Relaxed structures from a DFT study of these cases:
- bis(cyclopentadienyl)dihydridomolybdenum adsorbed on a full inhibitor layer of aniline (bound by aniline + OH* → C6H6N* + H2O; 4.5 per nm²) on amorphous Al2O3 with 7.2 OH per nm²
- the reaction [C6H5N]H* + MoCp2H2 → [C6H5N]MoH(C5H5)2* + H2 (MoCp2H2 = bis(cyclopentadienyl)dihydridomolybdenum) at a full inhibitor layer of aniline (bound by aniline + OH* → C6H6N* + H2O; 4.5 per nm²) on amorphous Al2O3 with 7.2 OH per nm²
- the reaction O-H* + MoCp2H2 → O-MoH2(C5H5)* + CpH (MoCp2H2 = bis(cyclopentadienyl)dihydridomolybdenum) at a full inhibitor layer of aniline (bound by aniline + OH* → C6H6N* + H2O; 4.5 per nm²) on amorphous Al2O3 with 7.2 OH per nm²
- bis(cyclopentadienyl)dihydridomolybdenum adsorbed on a full inhibitor layer of aniline (bound by aniline + OH* → C6H6N* + H2O; 4.5 per nm²), less one molecule per cell, on amorphous Al2O3 with 7.2 OH per nm²
- the reaction [C6H6N]* + MoCp2H2 → H* + [C6H6N]MoH(C5H5)2 (MoCp2H2 = bis(cyclopentadienyl)dihydridomolybdenum) at a full inhibitor layer of aniline (bound by aniline + OH* → C6H6N* + H2O; 4.5 per nm²), less one molecule per cell, on amorphous Al2O3 with 7.2 OH per nm²
- the reaction O-H* + MoCp2H2 → O-MoH2(C5H5)* + CpH (MoCp2H2 = bis(cyclopentadienyl)dihydridomolybdenum) at a full inhibitor layer of aniline (bound by aniline + OH* → C6H6N* + H2O; 4.5 per nm²), less one molecule per cell, on amorphous Al2O3 with 7.2 OH per nm²

They can include metastable forms and reference structures, such as a clean host or a free molecule. Learned potentials proposed many of the starting structures, and made any amorphous part.

A slab (Al36C40H51MoN5O56), relaxed in r2SCAN+rVV10 with the first 52 atoms held:
189
Lattice="10.3634 0 0 -0.0736 10.699 0 0 0 32.5" pbc="T T F"
H 0.559 4.656 6
H 9.607 0.713 6.199
H 5.632 10.403 6.731
O 0.467 5.129 6.829
O 9.748 10.666 6.761
H 9.216 6.821 7.071
O 5.081 10.394 7.52
H 5.85 3.325 7.611
H 1.074 0.032 7.696
O 8.667 6.339 7.703
O 9.895 2.857 7.856
O 7.309 9.059 7.923
O 7.394 1.112 8.008
O 5.21 2.731 8.013
O 2.407 3.369 8.13
Al 9.449 4.684 8.081
Al 1.776 5.05 8.104
O 2.843 6.349 8.106
Al 8.641 10.293 8.097
O 1.708 0.529 8.281
Al 1.059 2.227 8.485
Al 5.694 1.061 8.626
O 7.882 4.029 8.639
O 9.609 8.793 8.656
Al 8.473 2.212 8.85
Al 5.698 9.097 8.78
Al 8.071 7.672 8.858
O 3.776 9.044 9.201
Al 3.864 3.176 9.336
O 0.419 4.942 9.326
O 9.387 0.712 9.424
Al 3.141 7.388 9.432
O 4.031 1.361 9.509
O 6.329 7.542 9.528
Al 2.936 10.63 9.5
O 5.972 10.427 9.972
Al 6.879 4.149 10.114
O 0.801 2.328 10.245
O 5.134 4.168 10.174
Al 10.305 8.272 10.16
O 1.593 7.613 10.329
O 9.011 7.104 10.36
O 7.605 2.534 10.503
O 2.728 4.054 10.619
Al 0.226 0.58 10.739
O 4.096 6.629 10.674
Al 0.954 4.024 10.781
O 1.936 10.629 10.955
O 7.274 5.504 11.122
Al 5.875 6.843 11.183
O 9.971 9.604 11.252
Al 4.009 4.947 11.604
Al 5.866 10.111 11.639
Al 8.894 5.932 11.712
O 10.071 4.553 11.956
Al 7.996 1.805 12.09
Al 1.993 7.285 12.082
O 9.72 1.315 12.205
O 6.367 8.459 12.215
O 4.379 10.56 12.506
O 6.871 0.53 12.594
O 2.49 5.662 12.564
O 5.244 5.955 12.612
O 0.286 7.429 12.666
Al 2.54 10.399 12.684
O 4.471 3.584 12.783
Al 10.096 9.126 12.904
O 7.571 3.112 13.149
O 2.742 8.548 13.066
O 2.311 1.423 13.324
O 8.636 5.926 13.518
O 0.87 10.243 13.533
Al 0.355 1.225 13.724
Al 3.511 2.54 13.807
Al 5.989 3.377 13.752
Al 9.737 4.35 13.826
Al 7.094 8.554 13.903
Al 5.405 0.237 14.027
O 8.841 8.577 13.976
Al 2.282 5.41 14.296
Al 5.161 6.178 14.309
O 0.264 2.892 14.363
O 5.087 1.92 14.492
O 0.583 5.519 14.542
Al 9.97 7.037 14.477
H 1.648 3.364 14.837
O 2.611 3.734 14.791
O 6.511 7.17 14.791
O 6.028 4.729 14.911
O 3.519 6.581 14.86
Al 2.88 8.338 14.948
O 3.995 9.91 14.916
O 6.672 10.037 14.851
O 9.381 0.896 14.96
Al 7.651 5.605 15.096
O 1.029 8.045 15.167
O 8.658 4.129 15.306
Al 8.097 0.058 15.824
Al 9.308 2.548 15.811
H 4.097 9.911 15.888
H 2.035 1.544 16.051
H 6.77 2.141 16.055
N 8.873 6.721 16.088
H 0.956 8.096 16.132
H 8.482 7.639 16.323
N 7.537 1.736 16.588
N 2.975 8.577 16.849
H 4.695 6.505 16.983
N 8.76 9.607 17.025
H 4.053 0.669 17.148
C 2.065 1.465 17.133
H 1.038 6.251 17.091
H 9.772 9.676 17.056
H 2.48 9.409 17.166
N 10.295 2.636 17.343
C 9.265 6.139 17.355
H 5.389 3.019 17.539
H 6.193 9.281 17.621
C 3.194 0.943 17.751
C 0.223 5.982 17.752
C 0.999 1.983 17.898
H 7.208 5.898 17.932
C 4.211 6.752 17.918
C 7.203 1.944 17.967
C 3.305 7.823 17.968
H 9.773 3.107 18.075
C 8.246 5.743 18.223
C 6.044 2.636 18.318
C 8.252 9.207 18.261
C 6.871 9.101 18.454
H 8.927 0.917 18.73
C 8.028 1.457 18.983
H 5.265 5.238 18.983
C 0.521 5.453 19.005
C 3.279 0.81 19.132
C 4.542 6.039 19.061
C 2.756 8.136 19.227
H 10.176 8.992 19.197
C 1.1 1.833 19.298
H 1.559 5.341 19.297
C 9.101 8.93 19.34
H 2.067 8.97 19.301
C 8.536 5.211 19.468
H 4.164 0.393 19.592
C 5.702 2.808 19.656
C 6.357 8.778 19.701
H 5.285 8.715 19.831
C 2.203 1.248 19.897
H 0.278 2.206 19.899
H 4.778 3.314 19.908
C 9.863 5.068 19.865
H 7.729 4.91 20.125
C 7.684 1.634 20.315
C 3.992 6.358 20.296
C 3.098 7.422 20.365
C 8.581 8.59 20.578
C 6.52 2.31 20.661
H 10.092 4.653 20.84
C 7.204 8.52 20.772
H 2.232 1.148 20.978
H 8.32 1.213 21.085
H 1.834 3.637 21.141
H 4.261 5.8 21.184
H 2.657 7.699 21.316
H 9.259 8.378 21.398
H 6.25 2.438 21.703
H 6.796 8.259 21.741
H 0.088 1.91 21.926
C 2.229 4.031 22.064
H 1.041 5.914 22.384
H 3.876 2.579 22.554
C 1.803 5.231 22.72
C 3.321 3.47 22.803
C 0.036 2.042 22.994
H 8.885 3.691 23.237
C 9.571 2.988 23.682
H 1.419 0.445 23.772
C 3.573 4.335 23.901
C 2.649 5.407 23.851
C 0.753 1.27 23.965
Mo 1.415 3.441 24.06
H 2.586 6.212 24.565
H 4.324 4.188 24.659
C 9.775 2.784 25.073
C 0.352 1.741 25.246
H 0.956 4.549 25.237
H 2.334 3.008 25.402
H 9.309 3.347 25.864
H 0.715 1.376 26.192

A slab (Al36C40H51MoN5O56), relaxed in r2SCAN+rVV10 with the first 52 atoms held:
189
Lattice="10.3634 0 0 -0.0736 10.699 0 0 0 32.5" pbc="T T F"
H 0.559 4.656 6
H 9.607 0.713 6.199
H 5.632 10.403 6.731
O 0.467 5.129 6.829
O 9.748 10.666 6.761
H 9.216 6.821 7.071
O 5.081 10.394 7.52
H 5.85 3.325 7.611
H 1.074 0.032 7.696
O 8.667 6.339 7.703
O 9.895 2.857 7.856
O 7.309 9.059 7.923
O 7.394 1.112 8.008
O 5.21 2.731 8.013
O 2.407 3.369 8.13
Al 9.449 4.684 8.081
Al 1.776 5.05 8.104
O 2.843 6.349 8.106
Al 8.641 10.293 8.097
O 1.708 0.529 8.281
Al 1.059 2.227 8.485
Al 5.694 1.061 8.626
O 7.882 4.029 8.639
O 9.609 8.793 8.656
Al 8.473 2.212 8.85
Al 5.698 9.097 8.78
Al 8.071 7.672 8.858
O 3.776 9.044 9.201
Al 3.864 3.176 9.336
O 0.419 4.942 9.326
O 9.387 0.712 9.424
Al 3.141 7.388 9.432
O 4.031 1.361 9.509
O 6.329 7.542 9.528
Al 2.936 10.63 9.5
O 5.972 10.427 9.972
Al 6.879 4.149 10.114
O 0.801 2.328 10.245
O 5.134 4.168 10.174
Al 10.305 8.272 10.16
O 1.593 7.613 10.329
O 9.011 7.104 10.36
O 7.605 2.534 10.503
O 2.728 4.054 10.619
Al 0.226 0.58 10.739
O 4.096 6.629 10.674
Al 0.954 4.024 10.781
O 1.936 10.629 10.955
O 7.274 5.504 11.122
Al 5.875 6.843 11.183
O 9.971 9.604 11.252
Al 4.009 4.947 11.604
Al 5.867 10.111 11.64
Al 8.894 5.932 11.711
O 10.072 4.553 11.957
Al 7.998 1.803 12.09
Al 1.995 7.285 12.084
O 9.722 1.314 12.206
O 6.368 8.457 12.213
O 4.379 10.554 12.509
O 6.873 0.527 12.594
O 2.49 5.66 12.563
O 5.244 5.954 12.612
O 0.289 7.434 12.669
Al 2.54 10.396 12.685
O 4.466 3.586 12.785
Al 10.095 9.13 12.903
O 7.571 3.109 13.15
O 2.746 8.545 13.072
O 2.31 1.422 13.325
O 8.639 5.933 13.516
O 0.872 10.242 13.533
Al 0.358 1.225 13.727
Al 5.988 3.378 13.746
Al 3.509 2.539 13.809
Al 9.741 4.354 13.828
Al 7.095 8.55 13.898
Al 5.401 0.231 14.032
O 8.842 8.583 13.978
Al 2.285 5.403 14.295
Al 5.163 6.173 14.31
O 0.26 2.892 14.366
O 5.086 1.918 14.486
O 0.587 5.523 14.539
Al 9.975 7.043 14.475
H 1.646 3.358 14.847
O 2.61 3.728 14.8
O 6.512 7.168 14.789
O 6.67 10.027 14.849
O 6.033 4.727 14.907
O 3.52 6.574 14.859
O 3.989 9.913 14.925
O 9.389 0.89 14.962
Al 2.884 8.331 14.955
Al 7.655 5.61 15.096
O 1.033 8.05 15.178
O 8.66 4.14 15.305
Al 8.098 0.053 15.816
Al 9.287 2.548 15.807
H 6.766 2.108 15.923
H 4.095 9.905 15.897
H 1.942 1.474 16.133
N 8.88 6.734 16.086
H 0.955 8.075 16.144
H 8.482 7.65 16.32
N 7.507 1.739 16.517
H 4.899 6.633 16.928
N 3.004 8.54 16.86
H 1.059 6.174 17.009
N 8.761 9.644 17.055
H 9.772 9.733 17.087
C 1.953 1.412 17.218
H 5.246 2.951 17.23
H 2.46 9.329 17.205
H 3.896 0.511 17.277
N 10.228 2.658 17.364
C 9.295 6.17 17.354
C 0.259 5.963 17.706
H 6.199 9.293 17.655
C 3.044 0.843 17.861
C 7.064 1.987 17.858
C 4.366 6.772 17.86
C 3.379 7.765 17.949
C 0.903 1.995 17.958
H 7.257 6.037 18.007
C 5.849 2.633 18.077
H 9.702 3.169 18.067
C 8.294 5.84 18.268
C 8.257 9.271 18.299
C 6.877 9.141 18.493
H 8.765 1.075 18.806
H 5.494 5.262 18.856
C 7.825 1.587 18.958
C 0.578 5.449 18.96
C 4.723 6.012 18.962
C 3.109 0.746 19.245
H 1.618 5.285 19.213
C 2.799 7.971 19.216
H 10.182 9.12 19.244
H 2.05 8.749 19.32
C 0.992 1.902 19.365
C 5.386 2.847 19.37
C 9.108 9.035 19.387
H 4.421 3.316 19.514
C 8.606 5.331 19.518
H 3.971 0.301 19.725
C 6.367 8.824 19.743
C 9.94 5.14 19.87
H 5.295 8.735 19.87
C 2.062 1.281 19.987
H 0.196 2.34 19.959
C 7.365 1.822 20.246
H 7.811 5.088 20.213
C 4.124 6.212 20.2
C 3.168 7.214 20.317
C 6.144 2.45 20.462
C 8.592 8.699 20.628
H 10.194 4.742 20.846
C 7.217 8.6 20.82
H 2.086 1.231 21.07
H 7.959 1.495 21.089
H 4.417 5.617 21.057
H 2.697 7.405 21.274
H 10.009 0.503 21.491
H 5.783 2.613 21.47
H 9.271 8.514 21.453
H 1.317 9.469 21.476
H 6.81 8.335 21.788
C 9.926 0.835 22.515
C 1.653 9.382 22.497
H 3.465 0.117 22.582
H 0.986 2.581 22.628
C 0.281 1.923 23.112
C 2.743 10.11 23.078
H 8.268 10.173 23.346
H 0.325 7.776 23.356
C 9.045 0.276 23.499
C 1.12 8.492 23.488
Mo 0.78 10.655 24.102
C 2.873 9.662 24.421
C 10.197 2.026 24.458
C 9.224 1.026 24.692
C 1.888 8.678 24.67
H 3.589 10.028 25.138
H 1.742 0.845 25.223
H 0.192 2.735 25.186
H 8.72 0.849 25.628
H 1.731 8.171 25.607
H 0.237 10.092 25.592

A slab (Al36C40H51MoN5O56), relaxed in r2SCAN+rVV10 with the first 52 atoms held:
189
Lattice="10.3634 0 0 -0.0736 10.699 0 0 0 32.5" pbc="T T F"
H 0.559 4.656 6
H 9.607 0.713 6.199
H 5.632 10.403 6.731
O 0.467 5.129 6.829
O 9.748 10.666 6.761
H 9.216 6.821 7.071
O 5.081 10.394 7.52
H 5.85 3.325 7.611
H 1.074 0.032 7.696
O 8.667 6.339 7.703
O 9.895 2.857 7.856
O 7.309 9.059 7.923
O 7.394 1.112 8.008
O 5.21 2.731 8.013
O 2.407 3.369 8.13
Al 9.449 4.684 8.081
Al 1.776 5.05 8.104
O 2.843 6.349 8.106
Al 8.641 10.293 8.097
O 1.708 0.529 8.281
Al 1.059 2.227 8.485
Al 5.694 1.061 8.626
O 7.882 4.029 8.639
O 9.609 8.793 8.656
Al 8.473 2.212 8.85
Al 5.698 9.097 8.78
Al 8.071 7.672 8.858
O 3.776 9.044 9.201
Al 3.864 3.176 9.336
O 0.419 4.942 9.326
O 9.387 0.712 9.424
Al 3.141 7.388 9.432
O 4.031 1.361 9.509
O 6.329 7.542 9.528
Al 2.936 10.63 9.5
O 5.972 10.427 9.972
Al 6.879 4.149 10.114
O 0.801 2.328 10.245
O 5.134 4.168 10.174
Al 10.305 8.272 10.16
O 1.593 7.613 10.329
O 9.011 7.104 10.36
O 7.605 2.534 10.503
O 2.728 4.054 10.619
Al 0.226 0.58 10.739
O 4.096 6.629 10.674
Al 0.954 4.024 10.781
O 1.936 10.629 10.955
O 7.274 5.504 11.122
Al 5.875 6.843 11.183
O 9.971 9.604 11.252
Al 4.009 4.947 11.604
Al 5.866 10.111 11.64
Al 8.894 5.932 11.712
O 10.071 4.551 11.956
Al 7.997 1.805 12.09
Al 1.993 7.286 12.082
O 9.721 1.316 12.205
O 6.366 8.458 12.215
O 4.378 10.555 12.508
O 6.871 0.529 12.594
O 2.491 5.663 12.562
O 5.244 5.955 12.613
O 0.285 7.429 12.665
Al 2.538 10.398 12.685
O 4.471 3.583 12.782
Al 10.095 9.126 12.904
O 7.571 3.112 13.148
O 2.741 8.547 13.07
O 2.31 1.422 13.323
O 8.634 5.925 13.518
O 0.869 10.243 13.533
Al 0.355 1.226 13.726
Al 5.988 3.375 13.75
Al 3.51 2.54 13.806
Al 9.735 4.347 13.827
Al 7.092 8.55 13.902
Al 5.399 0.234 14.03
O 8.839 8.576 13.974
Al 2.281 5.409 14.293
Al 5.161 6.176 14.31
O 0.265 2.891 14.369
O 5.085 1.918 14.491
O 0.582 5.519 14.537
Al 9.967 7.037 14.474
H 1.644 3.363 14.833
O 2.61 3.734 14.789
O 6.512 7.166 14.793
O 6.667 10.031 14.849
O 6.027 4.726 14.911
O 3.518 6.58 14.861
O 3.986 9.913 14.922
O 9.379 0.896 14.958
Al 2.878 8.337 14.954
Al 7.651 5.601 15.096
O 1.025 8.048 15.167
O 8.656 4.126 15.306
Al 8.094 0.055 15.817
Al 9.304 2.546 15.817
H 4.085 9.925 15.894
H 6.759 2.138 16.039
H 2.018 1.581 16.072
N 8.875 6.711 16.09
H 0.946 8.104 16.131
H 8.482 7.626 16.334
N 7.524 1.731 16.574
N 2.975 8.564 16.858
H 1.072 6.255 16.992
H 4.692 6.484 16.971
N 8.771 9.606 17.012
H 9.782 9.694 17.035
H 4.036 0.69 17.157
C 2.041 1.472 17.151
H 2.484 9.396 17.181
C 9.312 6.133 17.345
N 10.267 2.624 17.363
H 5.383 3.032 17.535
H 6.216 9.237 17.631
C 0.287 5.987 17.688
C 3.171 0.941 17.762
C 0.968 1.965 17.921
C 4.222 6.737 17.912
C 7.182 1.927 17.953
H 7.284 5.869 18.005
C 3.32 7.811 17.972
H 9.736 3.086 18.095
C 8.282 9.191 18.249
C 6.03 2.628 18.309
C 8.334 5.731 18.256
C 6.904 9.063 18.456
H 8.896 0.878 18.707
C 0.643 5.476 18.931
C 7.996 1.415 18.964
H 5.288 5.221 18.964
C 3.245 0.776 19.14
C 4.567 6.024 19.05
H 1.694 5.374 19.177
C 2.789 8.124 19.24
H 10.218 9.013 19.168
C 1.058 1.785 19.319
C 9.146 8.928 19.32
H 2.103 8.96 19.324
C 8.684 5.218 19.495
H 4.13 0.352 19.596
C 5.685 2.781 19.649
C 6.409 8.731 19.707
C 10.028 5.098 19.839
H 5.339 8.656 19.848
C 2.16 1.187 19.908
H 0.244 2.138 19.944
H 4.767 3.296 19.906
H 7.906 4.917 20.188
C 7.643 1.564 20.295
C 4.036 6.345 20.294
C 3.146 7.412 20.373
C 8.644 8.577 20.562
C 6.488 2.251 20.65
H 10.312 4.7 20.806
C 7.27 8.485 20.77
H 2.164 1.062 20.985
H 2.126 3.781 20.99
H 8.273 1.114 21.054
H 4.321 5.79 21.178
H 2.723 7.698 21.33
H 9.335 8.376 21.374
H 6.214 2.366 21.693
H 6.874 8.216 21.742
H 9.134 3.099 21.88
C 2.391 3.911 22.026
H 3.66 2.121 22.431
H 1.462 5.866 22.595
C 3.239 3.05 22.781
C 9.375 3.128 22.929
C 2.06 5.014 22.879
H 1.385 1.627 23.2
H 9.488 5.316 23.387
H 9.41 0.972 23.491
C 9.553 4.297 23.736
C 9.482 2.005 23.792
Mo 1.135 3.192 23.774
C 3.423 3.604 24.07
C 2.694 4.818 24.15
H 4 3.163 24.866
H 2.659 5.482 24.998
H 1.718 2.355 25.112
C 9.728 2.465 25.107
C 9.78 3.887 25.09
H 9.911 4.527 25.947
H 9.873 1.841 25.974

A slab (Al36C34H46MoN4O57), relaxed in r2SCAN+rVV10 with the first 52 atoms held:
178
Lattice="10.3634 0 0 -0.0736 10.699 0 0 0 32.5" pbc="T T F"
H 0.559 4.656 6
H 9.607 0.713 6.199
H 5.632 10.403 6.731
O 0.467 5.129 6.829
O 9.748 10.666 6.761
H 9.216 6.821 7.071
O 5.081 10.394 7.52
H 5.85 3.325 7.611
H 1.074 0.032 7.696
O 8.667 6.339 7.703
O 9.895 2.857 7.856
O 7.309 9.059 7.923
O 7.394 1.112 8.008
O 5.21 2.731 8.013
O 2.407 3.369 8.13
Al 9.449 4.684 8.081
Al 1.776 5.05 8.104
O 2.843 6.349 8.106
Al 8.641 10.293 8.097
O 1.708 0.529 8.281
Al 1.059 2.227 8.485
Al 5.694 1.061 8.626
O 7.882 4.029 8.639
O 9.609 8.793 8.656
Al 8.473 2.212 8.85
Al 5.698 9.097 8.78
Al 8.071 7.672 8.858
O 3.776 9.044 9.201
Al 3.864 3.176 9.336
O 0.419 4.942 9.326
O 9.387 0.712 9.424
Al 3.141 7.388 9.432
O 4.031 1.361 9.509
O 6.329 7.542 9.528
Al 2.936 10.63 9.5
O 5.972 10.427 9.972
Al 6.879 4.149 10.114
O 0.801 2.328 10.245
O 5.134 4.168 10.174
Al 10.305 8.272 10.16
O 1.593 7.613 10.329
O 9.011 7.104 10.36
O 7.605 2.534 10.503
O 2.728 4.054 10.619
Al 0.226 0.58 10.739
O 4.096 6.629 10.674
Al 0.954 4.024 10.781
O 1.936 10.629 10.955
O 7.274 5.504 11.122
Al 5.875 6.843 11.183
O 9.971 9.604 11.252
Al 4.009 4.947 11.604
Al 5.86 10.103 11.64
Al 8.895 5.922 11.707
O 10.071 4.542 11.96
Al 7.994 1.8 12.09
Al 2.002 7.293 12.084
O 9.72 1.315 12.212
O 6.361 8.454 12.222
O 4.372 10.552 12.516
O 6.864 0.525 12.598
O 2.491 5.665 12.554
O 5.245 5.948 12.609
O 0.294 7.433 12.66
Al 2.531 10.402 12.685
O 4.465 3.579 12.778
Al 10.101 9.133 12.9
O 2.731 8.557 13.088
O 7.573 3.106 13.15
O 2.305 1.423 13.334
O 8.634 5.919 13.507
O 0.865 10.249 13.544
Al 0.338 1.225 13.745
Al 5.986 3.378 13.737
Al 3.51 2.536 13.807
Al 9.73 4.347 13.842
Al 7.103 8.535 13.913
O 8.842 8.584 13.947
Al 5.416 0.225 14.025
Al 2.279 5.41 14.283
Al 5.16 6.175 14.307
O 0.248 2.887 14.408
Al 9.967 7.042 14.437
O 5.086 1.911 14.48
O 0.583 5.518 14.526
O 2.614 3.736 14.791
O 3.52 6.582 14.84
O 6.518 7.148 14.79
H 1.656 3.364 14.855
O 6.025 4.722 14.9
O 6.676 10.015 14.861
O 9.36 0.891 14.976
Al 2.865 8.333 14.982
O 4.041 9.867 14.951
Al 7.648 5.612 15.095
O 1.003 8.026 15.184
O 8.637 4.132 15.324
Al 8.078 0.054 15.843
Al 9.255 2.541 15.823
H 6.747 2.12 15.872
O 8.884 6.7 15.872
H 4.284 9.835 15.891
H 1.822 1.511 16.06
H 0.856 8.235 16.116
N 7.449 1.742 16.504
H 2.88 5.792 16.833
H 9.146 6.687 16.803
N 3.008 8.51 16.874
H 3.979 0.864 17.023
C 1.947 1.523 17.138
H 5.549 3.506 17.084
N 8.741 9.728 17.145
H 2.938 9.46 17.232
H 6.239 8.828 17.327
N 10.117 2.537 17.438
H 9.703 9.977 17.355
C 3.159 1.125 17.687
C 6.99 2.086 17.815
C 2.644 6.248 17.782
C 2.715 7.648 17.928
C 6.976 8.231 17.856
C 8.318 8.648 17.881
C 0.906 2.009 17.955
C 5.994 3.055 17.966
H 9.526 2.877 18.189
H 5.548 6.731 18.385
C 6.59 7.036 18.444
C 9.232 7.871 18.621
H 2.273 4.351 18.69
H 10.268 8.19 18.7
H 8.296 0.732 18.858
C 2.323 5.423 18.852
C 7.541 1.501 18.96
C 3.366 1.113 19.06
C 7.519 6.236 19.111
C 5.561 3.433 19.229
C 8.835 6.68 19.217
C 2.471 8.161 19.219
C 1.121 1.962 19.35
H 4.771 4.171 19.317
H 2.525 9.236 19.371
H 4.321 0.821 19.473
H 7.218 5.296 19.553
H 9.574 6.093 19.751
C 2.32 1.523 19.884
H 0.328 2.311 20.005
H 5.1 9.115 20.043
C 2.077 5.951 20.114
C 7.109 1.898 20.221
C 2.165 7.331 20.285
C 6.125 2.869 20.367
H 1.834 5.299 20.945
H 7.606 8.613 20.913
H 2.448 1.528 20.961
H 4.859 5.924 21.006
C 5.53 9.443 20.976
H 7.535 1.421 21.096
H 2.003 7.771 21.263
H 5.79 3.171 21.352
C 6.857 9.179 21.446
H 7.416 6.287 21.827
H 3.882 10.619 21.904
C 5.195 6.088 22.018
C 4.897 10.26 21.951
C 6.544 6.288 22.46
C 7.027 9.825 22.716
Mo 5.447 8.19 22.874
H 3.778 8.401 22.865
C 5.806 10.493 23.01
H 3.294 6.037 23.174
C 4.368 6.135 23.169
H 7.921 9.845 23.317
H 5.674 0.362 23.902
C 6.537 6.473 23.881
C 5.18 6.374 24.303
H 5.095 8.738 24.426
H 7.394 6.601 24.521
H 4.828 6.482 25.316

A slab (Al36C34H46MoN4O57), relaxed in r2SCAN+rVV10 with the first 52 atoms held:
178
Lattice="10.3634 0 0 -0.0736 10.699 0 0 0 32.5" pbc="T T F"
H 0.559 4.656 6
H 9.607 0.713 6.199
H 5.632 10.403 6.731
O 0.467 5.129 6.829
O 9.748 10.666 6.761
H 9.216 6.821 7.071
O 5.081 10.394 7.52
H 5.85 3.325 7.611
H 1.074 0.032 7.696
O 8.667 6.339 7.703
O 9.895 2.857 7.856
O 7.309 9.059 7.923
O 7.394 1.112 8.008
O 5.21 2.731 8.013
O 2.407 3.369 8.13
Al 9.449 4.684 8.081
Al 1.776 5.05 8.104
O 2.843 6.349 8.106
Al 8.641 10.293 8.097
O 1.708 0.529 8.281
Al 1.059 2.227 8.485
Al 5.694 1.061 8.626
O 7.882 4.029 8.639
O 9.609 8.793 8.656
Al 8.473 2.212 8.85
Al 5.698 9.097 8.78
Al 8.071 7.672 8.858
O 3.776 9.044 9.201
Al 3.864 3.176 9.336
O 0.419 4.942 9.326
O 9.387 0.712 9.424
Al 3.141 7.388 9.432
O 4.031 1.361 9.509
O 6.329 7.542 9.528
Al 2.936 10.63 9.5
O 5.972 10.427 9.972
Al 6.879 4.149 10.114
O 0.801 2.328 10.245
O 5.134 4.168 10.174
Al 10.305 8.272 10.16
O 1.593 7.613 10.329
O 9.011 7.104 10.36
O 7.605 2.534 10.503
O 2.728 4.054 10.619
Al 0.226 0.58 10.739
O 4.096 6.629 10.674
Al 0.954 4.024 10.781
O 1.936 10.629 10.955
O 7.274 5.504 11.122
Al 5.875 6.843 11.183
O 9.971 9.604 11.252
Al 4.009 4.947 11.604
Al 5.86 10.11 11.639
Al 8.9 5.921 11.704
O 10.062 4.529 11.95
Al 8.004 1.804 12.088
Al 1.998 7.282 12.076
O 9.724 1.304 12.224
O 6.358 8.46 12.221
O 4.374 10.564 12.512
O 6.859 0.544 12.582
O 2.495 5.664 12.568
O 5.241 5.963 12.62
O 0.278 7.407 12.629
Al 2.539 10.404 12.675
O 4.484 3.579 12.779
Al 10.109 9.115 12.897
O 2.729 8.555 13.064
O 7.605 3.11 13.166
O 2.317 1.416 13.35
O 8.619 5.892 13.502
O 0.879 10.232 13.534
Al 6.005 3.382 13.746
Al 0.35 1.202 13.759
Al 3.524 2.539 13.81
Al 9.697 4.309 13.828
Al 7.097 8.544 13.91
O 8.84 8.564 13.932
Al 5.434 0.232 14.021
Al 2.262 5.423 14.302
Al 5.158 6.189 14.323
O 0.231 2.864 14.401
Al 9.947 7.002 14.406
O 5.103 1.916 14.487
O 0.557 5.484 14.511
O 2.62 3.744 14.786
O 6.521 7.163 14.817
O 6.714 10.045 14.833
H 1.676 3.368 14.871
O 6.034 4.732 14.905
O 3.511 6.592 14.871
Al 2.842 8.353 14.944
O 4.11 9.814 14.928
O 9.428 0.836 15.04
Al 7.661 5.613 15.112
O 0.982 7.98 15.117
O 8.648 4.131 15.351
Al 9.31 2.533 15.845
Al 8.114 0.014 15.868
H 6.804 2.091 15.933
O 8.897 6.713 15.911
H 4.346 9.748 15.87
H 1.909 1.534 16.022
H 0.86 8.093 16.071
H 8.6 7.543 16.326
N 7.524 1.716 16.547
N 2.833 8.687 16.81
H 4.091 0.911 16.941
H 2.704 9.67 17.037
C 2.063 1.57 17.095
H 2.995 6.031 17.131
N 8.507 9.444 17.096
H 5.738 3.58 17.169
N 10.227 2.568 17.431
H 9.474 9.35 17.388
C 3.29 1.183 17.622
H 5.959 10.091 17.585
C 2.279 7.937 17.838
C 1.035 2.056 17.928
C 7.137 2.106 17.868
C 2.412 6.535 17.892
C 6.2 3.127 18.04
C 7.634 8.789 17.978
C 6.297 9.191 18.094
H 9.669 2.944 18.19
H 9.092 7.36 18.663
C 8.057 7.68 18.726
H 8.438 0.719 18.872
H 1.99 4.723 18.943
C 1.867 5.801 18.936
C 5.408 8.485 18.89
C 1.577 8.562 18.891
H 1.483 9.646 18.892
C 3.522 1.175 18.99
C 7.714 1.516 18.995
H 4.384 8.826 18.966
C 1.283 2.024 19.319
C 5.844 3.55 19.314
H 4.481 0.876 19.392
H 5.102 4.333 19.423
C 7.161 6.974 19.514
C 5.826 7.362 19.592
C 2.492 1.585 19.834
C 1.054 7.819 19.941
H 0.501 2.369 19.989
C 1.187 6.434 19.974
H 7.508 6.102 20.059
H 5.123 6.807 20.2
C 7.357 1.952 20.266
C 6.425 2.971 20.434
H 0.528 8.333 20.739
H 0.77 5.858 20.791
H 2.643 1.57 20.908
H 7.809 1.48 21.131
H 3.329 8.85 21.119
H 5.711 10.139 21.134
H 6.143 3.299 21.428
C 3.646 9.59 21.837
C 4.908 10.269 21.842
H 3.906 6.646 22.169
H 6.575 7.097 22.403
C 4.947 0.499 22.919
C 2.85 10.097 22.917
C 4.436 6.891 23.076
H 5.75 1.156 23.21
C 5.846 7.123 23.196
H 1.84 9.813 23.164
C 3.697 0.394 23.573
Mo 4.687 9.014 23.722
H 6.123 9.707 24.26
H 3.392 0.957 24.44
C 3.842 7.006 24.375
H 2.807 6.847 24.629
C 6.111 7.366 24.571
H 7.075 7.594 24.993
C 4.894 7.297 25.288
H 4.302 9.584 25.259
H 4.78 7.459 26.347
